Relaxed structures from a DFT study of these cases:
- an O vacancy with added F near the interface of amorphous Al2O3 on amorphous In3GaZn2O8
- an O vacancy near the interface of amorphous Al2O3 on amorphous In3GaZn2O8

They can include metastable forms and reference structures, such as a clean host or a free molecule. Learned potentials proposed many of the starting structures, and made any amorphous part.

A periodic cell (Al52Ga10In30O157Zn20, charge +2), relaxed in r2SCAN:
269
Lattice="11 0 0 0 11 0 0 0 26.1985" pbc="T T T"
O 7.741 9.467 0.215
O 0.232 9.95 0.186
In 8.279 3.544 0.263
O 5.62 7.168 0.597
In 2.613 3.67 0.691
Zn 3.617 0.29 0.784
O 1.212 7.63 0.908
O 9.327 5.114 1.019
O 5.948 3.177 1.13
Ga 5.756 5.253 1.055
In 3.515 7.422 1.087
Zn 7.514 0.485 1.156
In 9.454 9.139 1.257
O 3.869 5.221 1.406
In 0.216 5.851 1.48
O 9.014 2.14 1.631
Zn 10.949 2.288 1.654
O 3.206 9.627 1.746
O 3.276 1.975 1.915
Zn 1.306 9.838 2.009
O 1.001 3.832 2.296
O 9.51 7.421 2.328
O 5.974 0.131 2.353
O 0.81 0.724 2.65
O 8.833 10.594 2.602
O 6.553 5.638 2.744
Zn 8.474 5.668 2.678
In 5.337 2.086 2.778
O 3.91 7.241 3.139
Zn 4.147 5.17 3.424
Ga 2.328 1.503 3.491
Zn 8.846 2.733 3.489
O 0.616 6.442 3.568
O 0.192 9.363 3.597
In 4.248 9.404 3.586
Ga 10.221 10.989 3.801
O 7.161 1.97 3.956
O 9.447 4.494 4
Ga 10.23 7.639 4.097
O 3.621 0.364 4.239
O 4.743 3.513 4.165
O 6.141 8.912 4.184
In 7.197 10.712 4.189
In 0.656 4.335 4.343
Zn 2.332 7.062 4.341
O 10.061 1.613 4.6
In 6.45 6.883 4.577
O 2.663 5.231 4.807
O 1.812 2.533 4.918
O 8.569 7.167 4.96
O 2.935 8.694 5.205
Zn 1.176 9.436 5.383
O 9.009 10.255 5.408
In 6.311 2.926 5.614
O 6.884 5.028 5.674
O 10.876 8.038 5.866
Zn 4.338 0.515 6.047
O 6.389 0.479 6.008
In 8.985 4.962 6.078
O 5.114 6.899 6.216
In 3.14 3.906 6.254
O 0.136 4.842 6.296
In 9.168 1.122 6.483
Zn 1.206 1.574 6.569
O 4.537 2.385 6.605
O 8.111 2.984 6.759
In 8.948 8.412 6.831
O 1.131 10.643 6.832
Zn 0.412 6.546 7.106
In 3.905 8.253 7.124
Zn 5.87 5.5 7.316
O 10.629 2.075 7.492
O 9.384 6.412 7.635
O 4.306 10.297 7.584
O 2.147 2.817 7.766
O 1.807 7.76 7.852
O 7.194 8.729 7.886
In 6.449 10.757 8.019
O 4.181 4.722 8.07
Ga 0.952 9.473 8.22
O 8.392 0.542 8.36
In 4.019 2.535 8.719
O 10.192 9.122 8.74
O 5.966 1.709 8.927
In 7.775 2.794 8.87
O 6.835 4.851 8.905
In 0.388 3.024 9.136
O 4.407 8.015 9.208
Zn 8.662 5.598 9.255
O 9.443 3.851 9.715
Zn 2.281 7.511 9.815
In 6.588 8.13 9.84
O 1.839 9.64 9.83
In 3.985 10.092 9.872
O 3.297 1.054 10.001
In 4.816 5.224 10.055
O 6.119 10.165 10.139
In 9.267 0.092 10.186
O 10.891 1.311 10.344
Ga 10.163 8.057 10.322
O 1.855 3.766 10.39
O 8.51 7.207 10.384
O 0.527 6.897 10.585
Zn 1.536 0.434 10.671
O 4.635 3.265 10.721
Zn 5.957 1.663 10.942
O 7.958 1.68 10.87
O 3.209 6.336 11.056
O 6.02 6.518 11.142
O 9.864 9.521 11.493
Ga 3.004 2.789 11.585
In 1.426 5.335 11.845
In 9.203 2.976 11.883
O 3.737 9.55 12.001
Zn 7.863 6.416 12.139
O 2.104 1.33 12.318
In 4.498 7.496 12.303
O 10.847 4.008 12.407
O 7.925 4.553 12.585
O 5.309 1.247 12.693
O 6.24 8.59 12.697
Zn 5.511 10.363 12.821
O 2.9 4.121 12.855
O 10.004 1.413 13.287
Ga 9.916 8.988 13.285
O 8.7 7.588 13.482
Ga 0.825 1.47 13.59
In 2.457 9.491 13.643
O 0.621 8.409 13.721
O 0.896 5.69 14.004
O 3.396 7.553 14.008
Al 10.939 4.251 14.133
Ga 5.879 2.08 14.208
O 5.668 3.924 14.258
Al 7.519 4.245 14.28
Zn 3.841 4.535 14.37
O 7.694 2.438 14.453
In 7.131 8.526 14.584
O 1.315 10.983 14.567
O 0.897 2.907 14.741
O 6.338 10.475 14.68
O 9.396 9.948 14.808
Al 0.741 7.116 14.936
O 9.421 4.532 14.99
In 9.133 1.107 15.211
O 7.263 5.732 15.356
O 3.049 9.413 15.733
O 10.196 7.278 15.845
O 5.228 1.602 15.933
O 4.032 5.79 15.916
Al 8.963 5.99 15.938
Al 3.625 7.659 15.851
O 5.604 7.704 15.955
O 1.901 6.909 16.224
Al 6.129 0.093 16.289
O 2.972 3.552 16.302
Al 9.752 8.98 16.29
Al 1.796 10.558 16.259
Al 5.755 5.874 16.395
Al 1.19 2.677 16.494
O 8.068 8.495 16.624
O 10.359 2.104 16.721
Al 2.357 5.222 16.706
O 7.81 0.434 16.794
O 2.006 1.174 16.896
O 0.264 9.746 16.936
Al 4.517 2.903 16.954
O 0.612 4.341 17.09
O 5.718 4.21 17.247
Al 9.762 3.623 17.449
O 5.486 9.881 17.406
O 8.88 5.203 17.526
Al 6.524 8.303 17.482
O 8.027 2.933 17.862
O 3.83 7.781 17.868
O 6.616 6.433 17.984
Al 7.259 4.509 18.125
O 2.559 10.293 18.23
Al 7.893 1.273 18.339
Al 4.054 9.441 18.317
O 4.162 2.061 18.452
O 2.516 5.34 18.466
Al 2.502 1.171 18.708
Al 0.805 9.648 18.664
O 1.398 2.613 18.859
Al 2.679 7.002 18.946
Al 1.078 4.414 19.102
O 6.436 0.659 19.167
O 1.304 8.042 19.201
O 6.812 8.589 19.241
O 10.159 3.552 19.274
O 10.125 9.122 19.289
O 9.299 0.937 19.373
O 0.013 5.794 19.542
O 0.752 0.243 19.563
Al 10.855 1.901 19.559
Al 7.201 6.865 19.697
Al 5.024 1.589 19.946
O 7.504 4.786 19.904
Al 10.649 7.49 19.964
Al 9.416 5.1 20.078
O 8.896 6.874 20.144
O 4.506 9.416 20.125
Al 6.346 10.062 20.223
Al 9.449 10.401 20.246
O 3.305 0.922 20.423
O 3.404 6.829 20.547
O 5.889 2.879 20.936
O 1.824 4.349 20.931
O 5.9 6.43 20.861
O 7.926 10.292 21.044
Al 4.8 7.82 21.241
O 0.403 1.94 21.316
Al 6.1 4.684 21.294
Al 0.938 0.229 21.417
O 5.525 0.402 21.398
Al 3.769 10.517 21.496
Al 2.954 5.525 21.634
O 2.047 9.862 21.589
O 0.146 7.481 21.691
O 10.393 10.445 21.718
O 9.755 4.794 21.834
O 6.146 8.792 21.946
Al 1.377 3.119 22.108
O 4.344 4.568 22.203
Al 6.416 1.738 22.252
Al 1.727 8.179 22.387
O 3.644 8.335 22.572
Al 7.489 9.616 22.59
O 8.125 2.18 22.716
Al 0.204 5.811 22.654
O 7.152 4.821 22.825
O 1.959 6.364 22.824
Al 8.701 3.889 22.925
O 2.728 2.379 23.048
O 3.938 10.901 23.333
O 0.688 4.096 23.362
O 8.951 8.966 23.371
Al 10.483 10.042 23.399
O 0.942 0.406 23.479
Al 4.106 3.396 23.522
O 6.988 0.043 23.594
O 5.57 2.399 23.678
Al 2.597 0.828 23.94
O 0.719 8.81 23.934
Al 9.073 7.369 23.985
O 10.3 6.263 24.127
O 4.968 6.406 24.063
Al 8.298 1.182 24.222
Al 6.497 5.718 24.231
Al 4.242 7.938 24.164
Al 5.364 10.789 24.393
O 9.744 0.254 24.57
O 9.321 3.647 24.57
O 7.555 7.096 24.747
O 5.498 9.084 24.79
Al 0.059 3.891 24.978
Al 0.409 0.615 25.347
O 3.99 3.381 25.3
O 2.995 8.207 25.363
O 2.216 0.524 25.617
O 7.425 1.756 25.637
Al 5.621 2.514 25.618
O 6.601 4.639 25.604
Al 1.291 8.574 25.592
O 5.048 0.783 25.786
O 0.277 2.304 25.864
Al 6.633 8.235 25.855
O 1.112 4.859 26.011

A periodic cell (Al52Ga10In30O157Zn20, charge +2), relaxed in r2SCAN:
269
Lattice="11 0 0 0 11 0 0 0 26.1985" pbc="T T T"
O 7.574 9.52 0.244
In 8.241 3.573 0.37
O 9.811 4.953 0.385
In 2.531 3.807 0.488
O 5.648 7.168 0.504
O 10.919 10.472 0.678
Zn 6.826 0.238 0.825
Zn 3.509 0.414 0.811
O 1.336 7.692 0.906
Ga 5.771 5.288 0.995
O 5.985 3.215 1.091
In 3.615 7.518 1.086
O 3.883 5.263 1.331
In 9.307 9.327 1.273
In 0.181 6.056 1.554
O 9.165 2.37 1.737
Zn -0.001 2.765 1.733
Zn 1.277 9.538 1.714
O 3.225 9.667 1.692
O 3.29 2.13 1.872
O 1.168 4.242 2.224
O 9.559 7.466 2.165
O 5.76 0.149 2.439
O 0.828 1.117 2.583
O 6.632 5.669 2.643
In 5.324 2.189 2.766
O 8.753 10.649 2.751
Zn 8.475 5.941 2.988
O 4.015 7.285 3.156
Zn 4.013 5.176 3.334
Ga 10.378 0.26 3.407
Ga 2.35 1.693 3.472
O 0.218 9.534 3.527
In 4.263 9.604 3.544
Zn 8.822 2.758 3.592
O 0.613 6.663 3.629
O 7.109 2.025 3.944
O 9.521 4.547 3.926
O 4.705 3.602 4.149
Ga 10.217 7.868 4.093
O 6.111 8.987 4.193
O 3.511 0.486 4.27
In 0.69 4.547 4.348
Zn 2.395 7.217 4.334
In 7.224 10.766 4.257
In 6.277 6.942 4.51
O 10.007 1.544 4.637
O 8.547 7.142 4.705
O 2.663 5.38 4.831
O 1.77 2.726 4.889
O 2.94 8.848 5.187
Zn 1.153 9.597 5.328
In 6.271 2.959 5.625
O 6.854 5.1 5.625
O 8.755 10.196 5.692
O 10.8 8.21 5.874
O 6.272 0.566 6.004
In 8.953 5.006 6.049
Zn 4.253 0.596 6.066
O 5.079 6.974 6.242
In 3.116 4.031 6.274
O 0.091 4.958 6.298
In 9.186 1.081 6.518
Zn 1.156 1.697 6.508
O 4.476 2.481 6.592
O 8.104 3.015 6.711
O 1.085 10.754 6.827
Zn 0.359 6.685 7.044
In 8.877 8.519 6.952
In 3.884 8.35 7.134
Zn 5.865 5.57 7.304
O 10.59 2.166 7.473
O 9.289 6.502 7.575
O 4.25 10.386 7.618
O 2.11 2.901 7.745
O 1.778 7.846 7.825
O 7.105 8.776 8.028
In 6.406 10.812 8.013
O 4.166 4.796 8.073
Ga 0.926 9.552 8.193
O 8.354 0.594 8.399
In 3.986 2.591 8.705
In 7.77 2.823 8.84
O 10.172 9.178 8.768
O 5.94 1.768 8.889
O 6.82 4.876 8.871
In 0.366 3.085 9.122
Zn 8.618 5.661 9.221
O 4.337 8.11 9.251
O 9.419 3.915 9.682
Zn 2.297 7.552 9.794
O 1.786 9.714 9.821
In 3.924 10.166 9.903
O 3.235 1.137 10.011
In 6.55 8.237 9.992
In 4.833 5.228 10.056
In 9.233 0.107 10.212
O 6.049 10.291 10.208
Ga 10.175 8.082 10.335
O 10.82 1.389 10.354
O 1.857 3.768 10.378
O 8.514 7.241 10.394
O 0.551 6.933 10.575
Zn 1.456 0.48 10.659
O 4.642 3.275 10.711
Zn 5.949 1.656 10.919
O 7.936 1.705 10.869
O 3.214 6.341 11.042
O 6.024 6.513 11.152
O 9.876 9.538 11.517
Ga 3.003 2.753 11.557
In 9.235 2.967 11.836
In 1.453 5.337 11.826
O 3.711 9.54 12.026
Zn 7.897 6.368 12.114
O 2.086 1.298 12.312
In 4.48 7.487 12.306
O 10.849 4.032 12.367
O 7.933 4.517 12.572
O 6.251 8.597 12.622
O 5.291 1.248 12.688
O 2.911 4.093 12.83
Zn 5.512 10.366 12.787
O 10.006 1.391 13.273
Ga 9.931 8.952 13.293
O 8.703 7.56 13.466
Ga 0.82 1.423 13.588
In 2.463 9.471 13.683
O 0.632 8.386 13.766
O 0.92 5.672 13.995
O 3.403 7.516 14.026
Al 10.958 4.235 14.091
Ga 5.874 2.054 14.21
O 5.678 3.899 14.261
Al 7.536 4.201 14.263
Zn 3.841 4.476 14.357
O 7.689 2.399 14.462
In 7.123 8.475 14.549
O 1.352 10.983 14.618
O 0.935 2.898 14.685
O 6.339 10.416 14.663
O 9.416 9.909 14.811
O 9.45 4.495 14.965
Al 0.766 7.071 14.965
In 9.117 1.048 15.186
O 7.291 5.675 15.351
O 3.036 9.344 15.773
O 5.236 1.528 15.93
O 4.042 5.721 15.927
Al 8.986 5.922 15.946
O 10.212 7.222 15.863
Al 3.637 7.59 15.864
O 5.609 7.633 15.934
Al 6.144 0.021 16.283
O 3.004 3.468 16.285
O 1.916 6.817 16.265
Al 9.758 8.933 16.291
Al 1.807 10.517 16.314
Al 1.206 2.607 16.412
Al 5.776 5.795 16.371
O 10.379 2.041 16.632
O 8.073 8.434 16.591
Al 2.404 5.128 16.734
O 7.826 0.352 16.792
O 1.982 1.141 16.975
Al 4.533 2.813 16.968
O 0.268 9.694 16.957
O 0.674 4.217 17.129
O 5.733 4.126 17.225
Al 9.77 3.493 17.446
O 5.493 9.799 17.389
O 8.903 5.089 17.519
Al 6.543 8.231 17.461
O 8.043 2.824 17.856
O 6.642 6.352 17.944
O 3.852 7.694 17.903
Al 7.268 4.401 18.097
O 2.571 10.229 18.247
Al 4.073 9.369 18.327
Al 7.922 1.165 18.357
O 4.189 1.989 18.477
O 2.56 5.233 18.517
Al 0.81 9.588 18.687
Al 2.525 1.118 18.776
Al 2.664 6.915 18.929
O 1.453 2.543 19.067
Al 1.064 4.316 19.084
O 6.456 0.562 19.167
O 10.182 3.438 19.249
O 1.299 7.957 19.17
O 6.858 8.496 19.218
O 10.13 9.044 19.302
O 9.336 0.857 19.39
O 0.003 5.714 19.433
O 0.747 0.15 19.623
Al 10.885 1.814 19.678
Al 7.203 6.763 19.659
O 7.5 4.693 19.87
Al 10.626 7.394 19.907
Al 5.056 1.483 19.973
Al 9.419 4.998 19.987
O 8.898 6.766 20.112
O 4.573 9.297 20.109
Al 6.404 9.961 20.231
Al 9.501 10.329 20.301
O 3.353 0.813 20.442
O 5.813 6.296 20.742
O 3.194 6.844 20.678
O 5.905 2.762 20.976
O 7.958 10.284 21.046
O 1.666 4.376 21.116
Al 4.932 7.76 21.247
Al 6.123 4.569 21.284
O 5.543 0.271 21.405
O 0.384 1.777 21.447
O 2.114 9.651 21.356
Al 0.954 0.014 21.482
Al 3.812 10.394 21.506
O 0.277 7.311 21.599
O 9.834 4.621 21.694
Al 2.945 5.413 21.755
Al 2.022 7.911 21.823
O 10.402 10.246 21.799
O 6.299 8.69 21.897
Al 1.268 3.029 22.243
O 4.335 4.457 22.214
Al 6.493 1.57 22.288
Al 0.229 5.641 22.513
O 3.776 8.356 22.502
O 8.17 2.14 22.604
Al 7.553 9.631 22.619
Al 8.753 3.835 22.825
O 7.23 4.779 22.755
O 2.006 6.369 22.959
O 2.654 2.269 23.105
O 1.117 10.91 23.344
O 3.927 10.866 23.36
Al 4.095 3.237 23.485
O 0.638 4.059 23.478
O 8.94 9.038 23.499
O 7.006 0.087 23.563
Al 10.525 10.02 23.589
O 5.573 2.288 23.68
O 5.279 6.495 23.817
O 10.13 5.946 23.942
Al 2.514 0.686 23.966
Al 4.349 7.888 24.086
Al 6.759 5.765 24.173
Al 9.459 7.514 24.219
Al 8.553 1.533 24.276
Al 5.396 10.816 24.349
O 9.248 3.342 24.496
O 9.96 0.493 24.617
O 0.053 8.355 24.604
O 7.807 7.114 24.845
O 5.504 9.096 24.756
Al 10.794 4.375 25.061
O 3.048 7.796 25.227
O 4.023 3.391 25.255
Al 1.382 7.255 25.284
Al 5.661 2.537 25.581
O 6.673 4.676 25.56
O 2.108 0.622 25.651
O 7.434 1.764 25.662
O 1.213 5.474 25.737
Al 6.678 8.197 25.748
O 5.103 0.744 25.845
Al 0.336 0.869 25.819
O 0.526 2.706 25.992

A periodic cell (Al52Ga10In30O157Zn20, charge +1, net moment 1 μB), relaxed in r2SCAN:
269
Lattice="11 0 0 0 11 0 0 0 26.1985" pbc="T T T"
O 7.509 9.511 0.16
In 8.279 3.482 0.301
O 0.778 7.738 0.534
In 2.604 3.78 0.62
O 5.683 7.081 0.571
O 10.844 10.492 0.741
Zn 3.487 0.332 0.786
O 9.376 5.089 1.002
In 9.36 9.003 0.999
Zn 7.207 0.188 1.142
O 5.988 3.134 1.115
Ga 5.806 5.188 1.056
In 3.659 7.423 1.084
O 3.928 5.207 1.418
In 0.14 6.038 1.545
Zn 1.222 9.415 1.605
O 3.159 9.56 1.639
O 9.14 2.224 1.704
Zn 10.967 2.702 1.747
O 3.28 2.061 1.875
O 1.124 4.173 2.227
O 5.733 0.07 2.435
O 9.428 7.445 2.395
O 0.826 1.088 2.533
O 8.657 10.491 2.526
O 6.574 5.595 2.75
Zn 8.495 5.66 2.69
In 5.3 2.102 2.781
Ga 10.31 0.149 3.148
O 3.911 7.279 3.129
Zn 4.138 5.198 3.429
Ga 2.316 1.614 3.469
O 0.21 9.484 3.47
In 4.254 9.52 3.514
Zn 8.832 2.698 3.576
O 0.625 6.62 3.587
O 7.115 1.939 3.908
O 9.505 4.471 3.994
Ga 10.175 7.808 4.107
O 3.498 0.415 4.247
O 4.709 3.531 4.176
O 6.11 8.904 4.166
In 7.251 10.667 4.236
In 0.696 4.511 4.341
Zn 2.353 7.183 4.365
O 9.942 1.348 4.498
In 6.456 6.893 4.576
O 2.684 5.343 4.839
O 1.767 2.667 4.884
O 8.567 7.127 5
O 2.942 8.813 5.193
Zn 1.138 9.594 5.245
In 6.304 2.875 5.613
O 6.871 5.004 5.672
O 8.747 10.108 5.675
O 10.868 8.157 5.853
Zn 4.263 0.527 6.038
O 6.276 0.494 5.972
In 8.98 4.973 6.064
In 3.145 3.954 6.241
O 5.128 6.925 6.234
O 0.136 4.91 6.299
In 9.243 0.997 6.452
Zn 1.207 1.627 6.51
O 4.499 2.406 6.595
O 8.143 2.924 6.687
O 1.106 10.696 6.797
In 8.882 8.393 6.894
Zn 0.399 6.633 7.051
In 3.907 8.295 7.108
Zn 5.873 5.502 7.309
O 10.617 2.111 7.426
O 9.377 6.426 7.648
O 4.278 10.333 7.606
O 2.138 2.847 7.742
O 1.81 7.794 7.831
O 7.136 8.726 8.004
In 6.443 10.763 7.981
O 4.182 4.739 8.074
Ga 0.944 9.495 8.162
O 8.387 0.558 8.359
In 4.017 2.552 8.7
In 7.808 2.764 8.805
O 10.193 9.144 8.759
O 5.968 1.721 8.884
O 6.844 4.825 8.889
In 0.389 3.034 9.09
O 4.364 8.06 9.235
Zn 8.642 5.605 9.255
O 9.448 3.852 9.683
Zn 2.316 7.522 9.79
O 1.814 9.684 9.792
In 6.568 8.193 9.948
In 3.952 10.131 9.864
O 3.269 1.103 10.014
In 4.854 5.204 10.053
In 9.268 0.068 10.165
O 6.076 10.244 10.184
O 10.858 1.342 10.326
Ga 10.188 8.056 10.323
O 1.859 3.743 10.374
O 8.529 7.21 10.405
O 0.568 6.916 10.588
Zn 1.494 0.444 10.655
O 4.657 3.252 10.712
Zn 5.977 1.626 10.904
O 7.968 1.663 10.856
O 3.229 6.314 11.044
O 6.034 6.505 11.153
O 9.881 9.519 11.504
Ga 3.016 2.745 11.552
In 9.236 2.955 11.83
In 1.453 5.314 11.818
O 3.722 9.541 12.002
Zn 7.899 6.382 12.132
O 2.089 1.302 12.31
In 4.489 7.488 12.291
O 10.858 4.007 12.382
O 7.94 4.521 12.566
O 5.314 1.247 12.679
O 6.249 8.592 12.653
O 2.907 4.076 12.842
Zn 5.516 10.364 12.782
O 10.012 1.411 13.296
Ga 9.926 8.975 13.29
O 8.703 7.577 13.485
Ga 0.832 1.453 13.597
O 0.63 8.402 13.742
In 2.466 9.482 13.655
O 0.912 5.679 13.988
O 3.416 7.537 14.014
Al 10.952 4.241 14.106
Ga 5.877 2.072 14.198
O 5.676 3.917 14.246
Al 7.534 4.224 14.262
Zn 3.845 4.524 14.352
O 7.689 2.422 14.474
In 7.124 8.505 14.568
O 1.344 10.985 14.59
O 0.91 2.904 14.734
O 6.333 10.447 14.67
O 9.413 9.937 14.813
Al 0.758 7.092 14.94
O 9.432 4.526 14.953
In 9.133 1.09 15.212
O 7.273 5.715 15.34
O 3.057 9.386 15.743
O 10.21 7.253 15.85
O 5.227 1.576 15.924
O 4.048 5.765 15.921
Al 8.975 5.962 15.923
Al 3.638 7.635 15.858
O 5.614 7.685 15.955
O 1.92 6.876 16.227
Al 6.13 0.065 16.281
O 2.985 3.528 16.316
Al 9.769 8.961 16.292
Al 1.819 10.543 16.28
Al 5.774 5.852 16.39
Al 1.203 2.662 16.481
O 8.08 8.479 16.615
O 10.37 2.085 16.715
Al 2.384 5.199 16.732
O 7.808 0.41 16.798
O 2.004 1.163 16.93
O 0.284 9.729 16.939
Al 4.529 2.871 16.962
O 0.633 4.308 17.114
O 5.732 4.181 17.238
O 5.496 9.856 17.408
Al 9.766 3.58 17.473
O 8.877 5.151 17.499
Al 6.544 8.287 17.485
O 8.03 2.883 17.889
O 3.861 7.746 17.912
O 6.633 6.411 17.973
Al 7.267 4.468 18.12
O 2.596 10.268 18.239
Al 7.905 1.218 18.361
Al 4.09 9.41 18.361
O 4.194 2.026 18.464
O 2.538 5.314 18.501
Al 2.513 1.153 18.738
Al 0.834 9.625 18.669
O 1.43 2.612 18.926
Al 2.707 6.973 18.995
Al 1.077 4.396 19.105
O 1.307 7.992 19.139
O 6.463 0.601 19.211
O 6.838 8.565 19.248
O 10.15 3.513 19.29
O 10.149 9.098 19.282
O 9.317 0.886 19.391
O 0.788 0.239 19.544
O 10.98 5.755 19.478
Al 10.867 1.874 19.578
Al 7.203 6.836 19.693
O 7.508 4.761 19.894
Al 10.665 7.452 19.911
Al 5.053 1.54 19.964
Al 9.403 5.077 20.077
O 8.903 6.853 20.128
O 4.551 9.373 20.166
Al 6.383 10.004 20.298
Al 9.477 10.352 20.281
O 3.342 0.901 20.442
O 3.343 6.828 20.65
O 5.875 6.383 20.825
O 5.915 2.835 20.955
O 1.724 4.422 21.033
O 7.967 10.241 21.102
O 0.388 1.92 21.316
Al 6.095 4.646 21.296
Al 4.83 7.78 21.31
Al 0.974 0.181 21.408
O 5.553 0.358 21.445
O 2.091 9.774 21.429
Al 3.778 10.488 21.517
O 0.273 7.357 21.602
Al 2.927 5.517 21.747
O 10.447 10.338 21.72
O 9.73 4.799 21.852
O 6.213 8.733 21.977
Al 1.329 3.095 22.154
O 4.315 4.508 22.196
Al 6.44 1.7 22.279
Al 1.764 8.204 22.335
Al 0.178 5.786 22.578
O 3.656 8.325 22.613
Al 7.603 9.501 22.646
O 8.148 2.096 22.798
O 7.162 4.72 22.793
Al 8.709 3.823 22.94
O 1.962 6.36 23.035
O 2.688 2.392 23.101
O 1.057 0.303 23.243
O 0.628 4.115 23.375
O 3.903 10.906 23.352
Al 4.117 3.342 23.524
O 9.089 8.991 23.491
Al 10.692 10.048 23.456
O 5.574 2.34 23.697
O 7.002 10.9 23.675
O 5.148 6.385 23.85
O 0.868 8.693 23.906
Al 2.522 0.803 23.961
Al 6.641 5.688 24.199
O 10.553 6.427 24.225
Al 4.21 7.755 24.165
Al 8.311 1.035 24.279
Al 5.32 10.705 24.407
Al 9.293 7.593 24.523
O 9.91 0.354 24.593
O 9.302 3.808 24.602
O 7.624 7.105 24.736
O 5.297 9.001 24.86
Al 0.025 4.09 25.01
Al 1.222 7.128 25.008
O 4.016 3.385 25.3
O 2.963 7.468 25.345
O 2.066 0.578 25.628
Al 5.631 2.448 25.621
O 6.65 4.627 25.596
O 7.442 1.681 25.67
O 5.014 0.729 25.804
Al 0.283 0.768 25.784
O 1.17 5.219 25.85
Al 6.572 8.179 25.782
O 0.378 2.578 25.948
